Relaxed structures from a DFT study of S substituting for Si at the coincidence interface of Si-terminated CoSi2(111) with N-terminated wurtzite AlN(000-1)

They can include metastable forms and reference structures, such as a clean host or a free molecule. Learned potentials proposed many of the starting structures, and made any amorphous part.

A periodic cell (Al52Co36N52SSi71), relaxed in r2SCAN with the first 53 atoms held:
212
Lattice="11.2757 0 0 -5.6379 9.765 0 -1.1469 0.1713 22.6088" pbc="T T T"
Co 1.336 0.037 0.411
Co 5.09 0.062 0.425
Co 3.143 3.246 0.444
Co -0.554 3.274 0.433
Co -2.417 6.636 0.377
Co 5.113 6.554 0.401
Co 3.284 9.759 0.373
Co 6.971 3.286 0.582
Si -0.534 5.492 1.172
Si 3.195 5.456 1.185
Si 1.358 8.713 1.197
Si 5.07 2.213 1.343
Si 8.859 2.172 1.307
Si 6.989 5.485 1.274
Si 5.119 8.709 1.316
Si -2.42 8.757 1.317
Si 1.305 2.182 1.351
N 0.176 6.709 19.482
N 4.488 2.232 19.63
N 7.559 2.936 19.614
N -0.649 3.712 19.625
N 2.351 4.533 19.625
N 5.415 5.24 19.62
N -2.798 5.924 19.609
N 3.19 7.514 19.621
N -2.012 8.928 19.637
N 0.988 9.7 19.614
N 9.715 0.719 19.677
N 1.488 1.466 19.693
N -5.023 8.213 19.681
Al 6.229 1.706 20.177
Al 4.09 4 20.186
Al 7.144 4.7 20.184
Al -1.04 5.482 20.207
Al 1.856 6.281 20.202
Al -0.272 8.388 20.196
Al 3.259 0.918 20.273
Al -1.973 2.517 20.271
Al 1.117 3.248 20.291
Al 4.889 6.96 20.266
Al -3.301 7.631 20.295
Al 2.716 9.279 20.291
Al 0.179 0.21 20.4
Si 0.177 4.501 22.486
Si -5.459 7.832 22.547
Si 2.111 7.807 22.468
Si -1.71 7.852 22.473
Si -1.66 1.294 22.553
Si 2.057 1.276 22.568
Si 5.848 1.311 22.583
Si 3.943 4.515 22.59
Si -3.594 4.557 22.588
Co 0.189 6.721 22.59
Si 1.352 6.529 2.698
Si -2.419 6.556 2.739
Si 3.237 9.756 2.749
Si -0.531 3.23 2.773
Si 3.191 3.213 2.808
Si 6.973 3.241 2.841
Si 5.086 6.526 2.753
Si -4.313 9.773 2.795
Si -0.557 9.78 2.772
Co -0.495 5.443 3.423
Co 3.184 5.413 3.458
Co 6.969 5.462 3.503
Co 1.341 8.676 3.455
Co 5.085 2.138 3.619
Co 8.879 2.128 3.563
Co -2.441 8.707 3.582
Co 5.089 8.681 3.607
Co 1.309 2.134 3.675
Si -2.397 4.361 4.125
Si 5.084 4.35 4.244
Si -0.542 7.6 4.25
Si 1.33 4.322 4.333
Si 3.193 7.571 4.304
Si 6.994 1.044 4.352
Si -4.311 7.612 4.361
Si -0.556 1.039 4.463
Si 3.198 1.075 4.458
Si -0.485 5.407 5.716
Si 6.97 5.44 5.737
Si 8.882 2.078 5.817
Si 3.174 5.347 5.753
Si 1.334 8.627 5.768
Si 5.118 2.082 5.871
Si -2.46 8.689 5.861
Si 5.061 8.658 5.913
Si 1.299 2.068 5.986
Co -2.39 4.317 6.343
Co 5.122 4.333 6.546
Co -0.54 7.565 6.523
Co 3.135 7.461 6.598
Co 1.317 4.315 6.74
Co 7.076 1.002 6.767
Co -4.31 7.587 6.754
Co -0.688 0.955 6.948
Co 3.201 1.022 6.862
Si 7.072 3.243 7.049
Si -2.397 6.437 7.06
Si 5.033 6.477 7.127
Si -0.597 3.216 7.19
Si 3.255 3.212 7.236
Si -0.515 9.699 7.274
Si 1.206 6.479 7.404
Si 3.096 9.436 7.531
Si -4.33 9.779 7.62
Si -2.376 4.346 8.601
Si 5.37 3.707 8.69
Si -0.868 7.527 8.761
Si 3.168 7.022 8.855
Si 6.915 0.54 9.016
Si 1.912 4.325 8.985
Si -4.697 7.749 8.973
Co 7.341 2.814 9.247
Co -0.233 3.899 9.287
Co 5.244 5.903 9.286
Co -2.884 6.449 9.267
S 10.023 0.587 9.402
Co 3.543 2.61 9.421
Co -1.076 9.723 9.441
Co 1.079 6.444 9.785
Co 2.765 8.851 10.071
Si -1.897 2.57 10.2
Co -4.943 9.712 10.189
Si 5.594 1.885 10.347
Si 7.064 4.862 10.252
Si 1.134 2.54 10.384
Si 3.955 4.483 10.438
Si -1.045 5.625 10.352
Si 4.793 7.692 10.54
Si -2.991 8.309 10.468
Si 0.451 8.512 10.497
Si 2.857 0.878 10.568
N -1.983 2.504 12.033
N 6.09 1.825 12.13
N 7.097 4.833 12.094
N 1.094 3.153 12.155
N 4.047 4.173 12.198
N -1.118 5.534 12.158
N 1.897 6.262 12.241
N 4.956 7.176 12.246
N -3.176 7.874 12.235
N -0.131 8.549 12.224
N 2.758 9.315 12.219
N 0.204 0.269 12.267
N 3.173 1.025 12.352
Al 7.518 3.029 12.607
Al 9.737 0.724 12.7
Al -0.657 3.732 12.661
Al 5.382 5.394 12.749
Al -2.845 6.068 12.702
Al 6.736 0.1 12.789
Al 4.418 2.358 12.809
Al 2.271 4.554 12.76
Al 0.235 6.764 12.771
Al 3.126 7.569 12.756
Al -4.961 8.365 12.821
Al 1.437 1.464 12.915
Al -1.869 9.077 12.851
N 7.55 3.017 14.55
N 9.728 0.771 14.635
N -0.681 3.75 14.577
N 5.386 5.293 14.637
N -2.862 6.021 14.603
N 4.497 2.302 14.684
N 2.33 4.494 14.659
N 0.162 6.773 14.666
N 3.216 7.534 14.673
N -4.993 8.274 14.704
N -1.956 9.034 14.712
N 1.043 9.818 14.672
N 1.474 1.506 14.768
Al 6.247 1.794 15.241
Al -1.991 2.508 15.204
Al 7.123 4.763 15.206
Al -1.129 5.496 15.196
Al 1.919 6.269 15.209
Al 2.79 9.293 15.234
Al 0.163 0.252 15.292
Al 3.217 1.017 15.3
Al 1.036 3.261 15.276
Al 4.07 4.049 15.262
Al 4.95 7.044 15.258
Al -3.271 7.763 15.268
Al -0.231 8.531 15.259
N 6.243 1.755 17.14
N -1.984 2.491 17.116
N 7.126 4.736 17.113
N -1.124 5.468 17.083
N 1.927 6.256 17.101
N -0.257 8.507 17.13
N 2.778 9.275 17.139
N 0.173 0.235 17.187
N 3.212 0.985 17.185
N 1.051 3.247 17.164
N 4.083 4.015 17.154
N 4.952 7.011 17.154
N -3.288 7.732 17.157
Al 0.18 6.735 17.629
Al 4.504 2.251 17.736
Al 7.564 2.982 17.718
Al -0.682 3.735 17.728
Al 2.34 4.521 17.729
Al 5.397 5.262 17.724
Al -2.834 5.977 17.715
Al 3.207 7.518 17.718
Al -1.993 8.982 17.742
Al 1.037 9.747 17.719
Al 9.719 0.739 17.768
Al 1.472 1.486 17.781
Al -5.021 8.249 17.776

A periodic cell (Al52Co36N52SSi71), relaxed in r2SCAN with the first 53 atoms held:
212
Lattice="11.2757 0 0 -5.6379 9.765 0 -1.1469 0.1713 22.6088" pbc="T T T"
Co 1.336 0.037 0.411
Co 5.09 0.062 0.425
Co 3.143 3.246 0.444
Co -0.554 3.274 0.433
Co -2.417 6.636 0.377
Co 5.113 6.554 0.401
Co 3.284 9.759 0.373
Co 6.971 3.286 0.582
Si -0.534 5.492 1.172
Si 3.195 5.456 1.185
Si 1.358 8.713 1.197
Si 5.07 2.213 1.343
Si 8.859 2.172 1.307
Si 6.989 5.485 1.274
Si 5.119 8.709 1.316
Si -2.42 8.757 1.317
Si 1.305 2.182 1.351
N 0.176 6.709 19.482
N 4.488 2.232 19.63
N 7.559 2.936 19.614
N -0.649 3.712 19.625
N 2.351 4.533 19.625
N 5.415 5.24 19.62
N -2.798 5.924 19.609
N 3.19 7.514 19.621
N -2.012 8.928 19.637
N 0.988 9.7 19.614
N 9.715 0.719 19.677
N 1.488 1.466 19.693
N -5.023 8.213 19.681
Al 6.229 1.706 20.177
Al 4.09 4 20.186
Al 7.144 4.7 20.184
Al -1.04 5.482 20.207
Al 1.856 6.281 20.202
Al -0.272 8.388 20.196
Al 3.259 0.918 20.273
Al -1.973 2.517 20.271
Al 1.117 3.248 20.291
Al 4.889 6.96 20.266
Al -3.301 7.631 20.295
Al 2.716 9.279 20.291
Al 0.179 0.21 20.4
Si 0.177 4.501 22.486
Si -5.459 7.832 22.547
Si 2.111 7.807 22.468
Si -1.71 7.852 22.473
Si -1.66 1.294 22.553
Si 2.057 1.276 22.568
Si 5.848 1.311 22.583
Si 3.943 4.515 22.59
Si -3.594 4.557 22.588
Co 0.189 6.721 22.59
Si 8.863 0.025 2.747
Si -2.421 6.573 2.742
Si 1.347 6.562 2.712
Si 1.339 0.032 2.785
Si 5.09 0.051 2.773
Si -0.536 3.271 2.772
Si 3.204 3.265 2.796
Si 5.096 6.561 2.751
Si 6.973 3.276 2.86
Co -0.513 5.479 3.436
Co 3.199 5.47 3.445
Co 6.969 5.501 3.535
Co 1.332 8.719 3.479
Co 1.327 2.175 3.618
Co 5.073 2.179 3.643
Co 8.885 2.159 3.59
Co -2.415 8.726 3.574
Co 5.085 8.727 3.58
Si -2.404 4.383 4.188
Si 1.338 4.374 4.293
Si 5.076 4.396 4.29
Si -0.531 7.632 4.3
Si 3.192 7.624 4.309
Si -4.307 7.671 4.348
Si -0.53 1.099 4.433
Si 6.989 1.101 4.379
Si 3.192 1.101 4.456
Si -0.505 5.482 5.733
Si 3.188 5.469 5.737
Si 6.952 5.554 5.79
Si -2.374 8.71 5.827
Si 1.337 8.717 5.797
Si 5.004 8.747 5.844
Si 8.905 2.134 5.87
Si 1.34 2.185 5.877
Si 5.075 2.165 5.904
Co -2.42 4.417 6.431
Co 1.354 4.399 6.606
Co 5.072 4.438 6.615
Co -0.504 7.609 6.642
Co 3.144 7.603 6.613
Co -4.326 7.821 6.728
Co 7.053 1.101 6.797
Co 3.154 1.049 6.913
Co -0.495 1.067 6.995
Si 7.003 3.341 7.086
Si -0.557 3.357 7.141
Si -2.45 6.545 7.164
Si 5.066 6.61 7.159
Si 3.192 3.28 7.269
Si -0.508 9.778 7.29
Si 1.314 6.479 7.459
Si 3.201 9.621 7.561
S -4.304 9.767 7.839
Si -2.418 4.128 8.721
Si 5.199 3.748 8.788
Si 1.417 4.226 8.895
Si 3.183 7.241 8.867
Si -0.627 7.276 8.909
Si 6.928 0.533 9.028
Si -4.492 7.254 8.957
Co 7.128 2.758 9.236
Si 10.378 0.702 9.302
Co -0.534 3.026 9.309
Co 5.036 5.907 9.262
Co 3.385 2.566 9.412
Co -2.544 6.241 9.374
Co -0.96 9.53 9.454
Co 1.446 6.276 10.071
Si 6.99 4.896 10.181
Co 2.896 9.087 10.159
Co -4.743 9.582 10.207
Si 5.437 1.793 10.336
Si -0.717 5.193 10.284
Si 8.924 2.179 10.363
Si 1.228 2.343 10.419
Si 3.544 4.58 10.361
Si 4.921 7.815 10.471
Si -2.865 8.142 10.464
Si 0.639 8.423 10.53
Si 3.017 0.748 10.604
N 7.058 4.793 12.042
N 6.037 1.767 12.123
N 9.164 2.389 12.141
N 3.964 4.137 12.135
N -1.033 5.356 12.105
N 1.089 3.04 12.152
N 1.905 6.201 12.204
N 4.968 7.163 12.179
N -3.112 7.768 12.239
N -0.079 8.467 12.226
N 2.764 9.256 12.243
N 0.243 0.188 12.253
N 3.216 0.931 12.386
Al 7.426 2.998 12.647
Al -2.795 5.946 12.628
Al 9.758 0.635 12.73
Al -0.686 3.578 12.665
Al 5.329 5.351 12.66
Al 3.154 7.508 12.735
Al 4.388 2.338 12.803
Al 2.239 4.477 12.776
Al 0.23 6.672 12.754
Al -4.914 8.277 12.808
Al 1.091 9.826 12.802
Al 1.473 1.369 12.926
Al -1.822 8.986 12.861
N 9.744 0.706 14.65
N 7.518 2.979 14.572
N -0.686 3.668 14.58
N 5.369 5.252 14.585
N -2.844 5.948 14.561
N 4.484 2.271 14.684
N 2.308 4.451 14.664
N 0.164 6.71 14.652
N 3.212 7.479 14.653
N -4.978 8.216 14.693
N -1.941 8.976 14.718
N 1.046 9.779 14.681
N 1.484 1.447 14.772
Al -2.007 2.45 15.203
Al 7.108 4.733 15.187
Al -1.127 5.427 15.185
Al 1.916 6.224 15.217
Al 4.953 6.994 15.237
Al -3.253 7.696 15.249
Al 2.792 9.241 15.235
Al 0.178 0.192 15.301
Al 3.228 0.966 15.299
Al 6.228 1.756 15.252
Al 1.029 3.201 15.281
Al 4.064 4.018 15.251
Al -0.219 8.475 15.258
N 6.237 1.728 17.146
N -1.991 2.46 17.116
N 4.081 3.995 17.148
N 7.12 4.717 17.102
N -1.123 5.436 17.077
N 1.926 6.231 17.103
N 4.951 6.985 17.141
N -3.283 7.698 17.145
N -0.252 8.475 17.129
N 2.779 9.244 17.137
N 0.177 0.203 17.192
N 3.217 0.956 17.185
N 1.051 3.215 17.167
Al 0.178 6.707 17.631
Al 4.5 2.231 17.736
Al 7.558 2.963 17.714
Al -0.685 3.706 17.727
Al 2.339 4.495 17.729
Al 5.396 5.241 17.722
Al -2.833 5.95 17.711
Al 3.209 7.493 17.718
Al -1.99 8.953 17.738
Al 1.037 9.722 17.719
Al 9.72 0.712 17.768
Al 1.476 1.458 17.783
Al -5.017 8.218 17.772

A periodic cell (Al52Co36N52SSi71), relaxed in r2SCAN with the first 53 atoms held:
212
Lattice="11.2757 0 0 -5.6379 9.765 0 -1.1469 0.1713 22.6088" pbc="T T T"
Co 1.336 0.037 0.411
Co 5.09 0.062 0.425
Co 3.143 3.246 0.444
Co -0.554 3.274 0.433
Co -2.417 6.636 0.377
Co 5.113 6.554 0.401
Co 3.284 9.759 0.373
Co 6.971 3.286 0.582
Si -0.534 5.492 1.172
Si 3.195 5.456 1.185
Si 1.358 8.713 1.197
Si 5.07 2.213 1.343
Si 8.859 2.172 1.307
Si 6.989 5.485 1.274
Si 5.119 8.709 1.316
Si -2.42 8.757 1.317
Si 1.305 2.182 1.351
N 0.176 6.709 19.482
N 4.488 2.232 19.63
N 7.559 2.936 19.614
N -0.649 3.712 19.625
N 2.351 4.533 19.625
N 5.415 5.24 19.62
N -2.798 5.924 19.609
N 3.19 7.514 19.621
N -2.012 8.928 19.637
N 0.988 9.7 19.614
N 9.715 0.719 19.677
N 1.488 1.466 19.693
N -5.023 8.213 19.681
Al 6.229 1.706 20.177
Al 4.09 4 20.186
Al 7.144 4.7 20.184
Al -1.04 5.482 20.207
Al 1.856 6.281 20.202
Al -0.272 8.388 20.196
Al 3.259 0.918 20.273
Al -1.973 2.517 20.271
Al 1.117 3.248 20.291
Al 4.889 6.96 20.266
Al -3.301 7.631 20.295
Al 2.716 9.279 20.291
Al 0.179 0.21 20.4
Si 0.177 4.501 22.486
Si -5.459 7.832 22.547
Si 2.111 7.807 22.468
Si -1.71 7.852 22.473
Si -1.66 1.294 22.553
Si 2.057 1.276 22.568
Si 5.848 1.311 22.583
Si 3.943 4.515 22.59
Si -3.594 4.557 22.588
Co 0.189 6.721 22.59
Si 5.099 6.543 2.745
Si -2.417 6.575 2.743
Si 1.36 6.557 2.705
Si 1.341 0.03 2.788
Si 5.082 0.043 2.779
Si -0.518 3.264 2.767
Si 3.209 3.275 2.785
Si 6.964 3.275 2.841
Si 3.244 9.773 2.754
Co -0.491 5.473 3.424
Co 8.878 2.161 3.536
Co 3.203 5.47 3.475
Co 6.972 5.486 3.521
Co 1.344 8.703 3.461
Co 1.353 2.188 3.613
Co 5.069 2.188 3.612
Co -2.434 8.727 3.588
Co 5.107 8.69 3.577
Si -2.389 4.381 4.123
Si -0.52 1.089 4.348
Si 6.978 1.089 4.305
Si 1.355 4.365 4.316
Si 5.086 4.387 4.304
Si -0.534 7.634 4.266
Si 3.203 7.633 4.336
Si -4.297 7.637 4.373
Si 3.208 1.099 4.454
Si -0.466 5.459 5.713
Si 8.905 2.13 5.78
Si 3.2 5.472 5.774
Si 6.967 5.482 5.764
Si 1.319 8.701 5.79
Si 1.382 2.163 5.892
Si 5.077 2.168 5.86
Si -2.434 8.729 5.877
Si 5.128 8.704 5.859
Co -2.374 4.362 6.344
Co 6.99 1.109 6.593
Co 5.116 4.419 6.643
Co -0.533 7.599 6.551
Co -0.501 1.071 6.699
Co 1.38 4.396 6.691
Co 3.16 7.639 6.667
Co -4.305 7.624 6.796
Co 3.199 1.055 6.896
Si 7.069 3.28 7.047
Si -0.545 3.287 7.11
Si -2.389 6.475 7.075
Si 5.014 6.573 7.19
Si 3.236 9.787 7.227
Si 3.255 3.258 7.259
Si -0.476 9.767 7.314
Si 1.244 6.554 7.42
Si -4.312 9.787 7.629
Si -2.402 4.282 8.59
Si 5.363 3.607 8.751
Si -0.859 7.47 8.795
Si -0.442 1.304 8.935
Si 3.14 7.114 8.911
Si 1.801 4.356 8.959
Si -4.737 7.745 9.023
Co 7.319 2.651 9.243
Co -0.325 3.637 9.324
Co 5.226 5.847 9.287
Co -2.911 6.371 9.269
S 8.285 0.652 9.351
Co 3.481 2.528 9.399
Co -1.241 9.656 9.403
Co 1.038 6.442 9.815
Si 5.631 1.576 10.232
Si 9.262 2.58 10.324
Si 7.042 4.775 10.251
Si -1.046 5.534 10.341
Co -4.956 9.691 10.278
Si 1.236 2.516 10.43
Si 3.889 4.435 10.41
Co 2.572 8.648 10.45
Si -3.01 8.22 10.498
Si 0.336 8.586 10.529
Si 2.831 0.801 10.617
Si 4.744 7.74 10.578
N 6.082 1.713 12.082
N 9.254 2.434 12.097
N 7.081 4.75 12.094
N 1.082 3.102 12.172
N 4.024 4.109 12.176
N -1.135 5.463 12.155
N 0.195 0.215 12.303
N 1.875 6.215 12.257
N 4.96 7.115 12.266
N -3.2 7.8 12.262
N -0.217 8.488 12.271
N 3.158 0.966 12.382
N 2.744 9.243 12.39
Al 7.465 2.948 12.631
Al -0.673 3.682 12.685
Al 5.367 5.334 12.733
Al -2.863 5.994 12.708
Al 9.732 0.655 12.753
Al 4.425 2.293 12.773
Al 2.265 4.507 12.773
Al 0.205 6.717 12.774
Al 3.136 7.487 12.807
Al -4.975 8.3 12.848
Al 1.054 9.779 12.819
Al 1.426 1.412 12.943
Al -1.914 9.013 12.896
N 7.527 2.967 14.563
N -0.694 3.707 14.59
N 5.375 5.246 14.631
N -2.876 5.971 14.611
N 9.726 0.734 14.673
N 4.491 2.261 14.666
N 2.318 4.452 14.668
N 0.146 6.728 14.677
N 3.209 7.472 14.713
N -5.007 8.232 14.729
N -1.985 8.991 14.748
N 1.013 9.772 14.704
N 1.463 1.469 14.788
Al -2.006 2.468 15.219
Al 7.106 4.719 15.211
Al -1.143 5.456 15.206
Al 1.902 6.224 15.226
Al 2.774 9.247 15.229
Al 0.157 0.213 15.315
Al 3.21 0.985 15.306
Al 6.227 1.749 15.255
Al 1.025 3.224 15.289
Al 4.063 4.005 15.256
Al 4.943 6.993 15.271
Al -3.288 7.716 15.285
Al -0.252 8.486 15.273
N 6.234 1.734 17.15
N -1.993 2.471 17.126
N 7.117 4.712 17.116
N -1.133 5.444 17.091
N 1.916 6.23 17.113
N -0.267 8.48 17.142
N 2.771 9.251 17.142
N 0.169 0.211 17.204
N 3.208 0.967 17.191
N 1.044 3.225 17.173
N 4.077 3.991 17.152
N 4.947 6.984 17.165
N -3.296 7.705 17.17
Al 0.171 6.713 17.633
Al 4.497 2.232 17.74
Al 7.556 2.962 17.721
Al -0.689 3.715 17.732
Al 2.335 4.499 17.731
Al 5.391 5.239 17.726
Al -2.841 5.954 17.718
Al 3.2 7.497 17.716
Al -2 8.962 17.743
Al 1.031 9.724 17.718
Al 9.71 0.717 17.768
Al 1.468 1.466 17.785
Al -5.028 8.226 17.781

A periodic cell (Al52Co36N52SSi71), relaxed in r2SCAN with the first 53 atoms held:
212
Lattice="11.2757 0 0 -5.6379 9.765 0 -1.1469 0.1713 22.6088" pbc="T T T"
Co 1.336 0.037 0.411
Co 5.09 0.062 0.425
Co 3.143 3.246 0.444
Co -0.554 3.274 0.433
Co -2.417 6.636 0.377
Co 5.113 6.554 0.401
Co 3.284 9.759 0.373
Co 6.971 3.286 0.582
Si -0.534 5.492 1.172
Si 3.195 5.456 1.185
Si 1.358 8.713 1.197
Si 5.07 2.213 1.343
Si 8.859 2.172 1.307
Si 6.989 5.485 1.274
Si 5.119 8.709 1.316
Si -2.42 8.757 1.317
Si 1.305 2.182 1.351
N 0.176 6.709 19.482
N 4.488 2.232 19.63
N 7.559 2.936 19.614
N -0.649 3.712 19.625
N 2.351 4.533 19.625
N 5.415 5.24 19.62
N -2.798 5.924 19.609
N 3.19 7.514 19.621
N -2.012 8.928 19.637
N 0.988 9.7 19.614
N 9.715 0.719 19.677
N 1.488 1.466 19.693
N -5.023 8.213 19.681
Al 6.229 1.706 20.177
Al 4.09 4 20.186
Al 7.144 4.7 20.184
Al -1.04 5.482 20.207
Al 1.856 6.281 20.202
Al -0.272 8.388 20.196
Al 3.259 0.918 20.273
Al -1.973 2.517 20.271
Al 1.117 3.248 20.291
Al 4.889 6.96 20.266
Al -3.301 7.631 20.295
Al 2.716 9.279 20.291
Al 0.179 0.21 20.4
Si 0.177 4.501 22.486
Si -5.459 7.832 22.547
Si 2.111 7.807 22.468
Si -1.71 7.852 22.473
Si -1.66 1.294 22.553
Si 2.057 1.276 22.568
Si 5.848 1.311 22.583
Si 3.943 4.515 22.59
Si -3.594 4.557 22.588
Co 0.189 6.721 22.59
Si -2.419 6.569 2.747
Si 1.347 6.561 2.725
Si 1.35 0.027 2.791
Si 5.095 0.043 2.779
Si 8.867 0.022 2.752
Si -0.541 3.259 2.783
Si 3.215 3.262 2.803
Si 5.105 6.563 2.756
Si 6.975 3.269 2.85
Co -0.516 5.473 3.431
Co 3.209 5.476 3.447
Co 6.973 5.479 3.524
Co 1.341 8.715 3.481
Co 1.34 2.17 3.603
Co 5.091 2.176 3.637
Co 8.861 2.154 3.598
Co -2.404 8.72 3.585
Co 5.095 8.732 3.58
Si -2.402 4.38 4.208
Si 1.346 4.37 4.262
Si 5.084 4.383 4.301
Si -4.295 7.649 4.326
Si -0.522 7.635 4.334
Si 3.209 7.637 4.321
Si -0.53 1.11 4.421
Si 6.975 1.078 4.407
Si 3.213 1.092 4.456
Si -0.499 5.472 5.726
Si 3.207 5.476 5.739
Si 6.959 5.507 5.772
Si 1.326 8.711 5.822
Si 1.361 2.129 5.885
Si 5.096 2.119 5.914
Si 8.862 2.122 5.873
Si -2.364 8.72 5.89
Si 5.086 8.773 5.871
Co -2.431 4.4 6.466
Co 1.384 4.366 6.539
Co 5.083 4.412 6.631
Co 3.179 7.629 6.622
Co -4.31 7.701 6.637
Co -0.463 7.574 6.668
Co 3.212 1.054 6.834
Co 6.993 1.034 6.898
Co -0.521 1.139 6.856
Si 7.001 3.304 7.106
Si -0.536 3.384 7.103
Si 5.092 6.578 7.138
Si 3.217 3.243 7.232
Si -2.436 6.539 7.162
Si 1.372 6.425 7.453
Si 3.31 9.679 7.532
Si -0.646 9.679 7.655
Si -4.272 9.754 7.682
Si 5.195 3.686 8.805
Si -2.405 4.09 8.774
Si 1.508 4.142 8.816
Si 3.296 7.3 8.824
Si -0.722 7.346 8.864
Si -4.466 7.403 8.906
Si 7.09 0.532 9.076
Si -0.573 0.865 9.103
Co 7.133 2.732 9.24
Co -0.48 3.103 9.277
Co 5.059 5.874 9.262
Co 3.365 2.53 9.384
Co -2.584 6.224 9.368
S 1.394 8.224 9.968
Co 1.786 5.969 10.052
Co 3.394 9.401 10.069
Si 6.985 4.875 10.21
Si -0.653 5.229 10.242
Co -0.637 9.163 10.192
Si 9.012 2.08 10.332
Co -4.772 9.478 10.293
Si 5.482 1.694 10.385
Si 1.252 2.33 10.41
Si 3.572 4.492 10.411
Si 4.995 7.699 10.524
Si -2.828 8.098 10.525
Si 3.097 0.705 10.593
N 6.049 1.79 12.14
N 9.199 2.408 12.111
N 1.086 3.045 12.133
N 7.062 4.779 12.058
N -1.028 5.391 12.05
N 3.978 4.101 12.165
N 1.898 6.223 12.188
N 4.952 7.116 12.221
N 2.797 9.286 12.207
N 0.246 0.183 12.308
N -3.176 7.754 12.27
N -0.294 8.54 12.254
N 3.185 0.95 12.389
Al 7.454 2.982 12.646
Al -0.68 3.611 12.642
Al -2.797 5.946 12.638
Al 9.759 0.655 12.748
Al 5.332 5.318 12.7
Al 0.196 6.779 12.671
Al 3.141 7.53 12.734
Al 1.035 9.758 12.686
Al 4.39 2.318 12.831
Al 2.233 4.499 12.767
Al -4.949 8.265 12.847
Al 1.461 1.387 12.941
Al -1.916 9.002 12.938
N 7.527 2.979 14.572
N -0.688 3.688 14.564
N 5.367 5.245 14.611
N -2.849 5.949 14.569
N 0.158 6.73 14.611
N 1.042 9.771 14.629
N 9.741 0.724 14.666
N 4.479 2.263 14.704
N 2.306 4.459 14.659
N 3.204 7.49 14.651
N -5 8.211 14.725
N 1.472 1.464 14.788
N -1.999 8.989 14.785
Al 6.235 1.737 15.227
Al -2.003 2.465 15.203
Al 7.11 4.725 15.194
Al -1.12 5.449 15.169
Al 1.898 6.237 15.196
Al 4.934 6.991 15.248
Al -0.236 8.49 15.222
Al 2.775 9.255 15.215
Al 0.169 0.2 15.307
Al 3.207 0.979 15.329
Al 1.022 3.218 15.279
Al 4.055 4.014 15.258
Al -3.278 7.69 15.277
N 6.238 1.725 17.136
N -1.99 2.469 17.12
N 7.118 4.715 17.109
N -1.123 5.444 17.07
N 1.919 6.236 17.093
N -0.256 8.48 17.114
N 2.773 9.249 17.131
N 0.173 0.206 17.2
N 3.208 0.965 17.208
N 1.045 3.223 17.169
N 4.075 3.996 17.155
N 4.94 6.985 17.151
N -3.295 7.692 17.168
Al 0.174 6.716 17.623
Al 4.502 2.232 17.733
Al 7.556 2.96 17.709
Al -0.687 3.715 17.723
Al 2.334 4.503 17.724
Al 5.392 5.242 17.72
Al -2.834 5.947 17.711
Al 3.199 7.498 17.711
Al -1.994 8.954 17.729
Al 1.032 9.722 17.71
Al 9.714 0.716 17.76
Al 1.468 1.465 17.784
Al -5.026 8.22 17.773
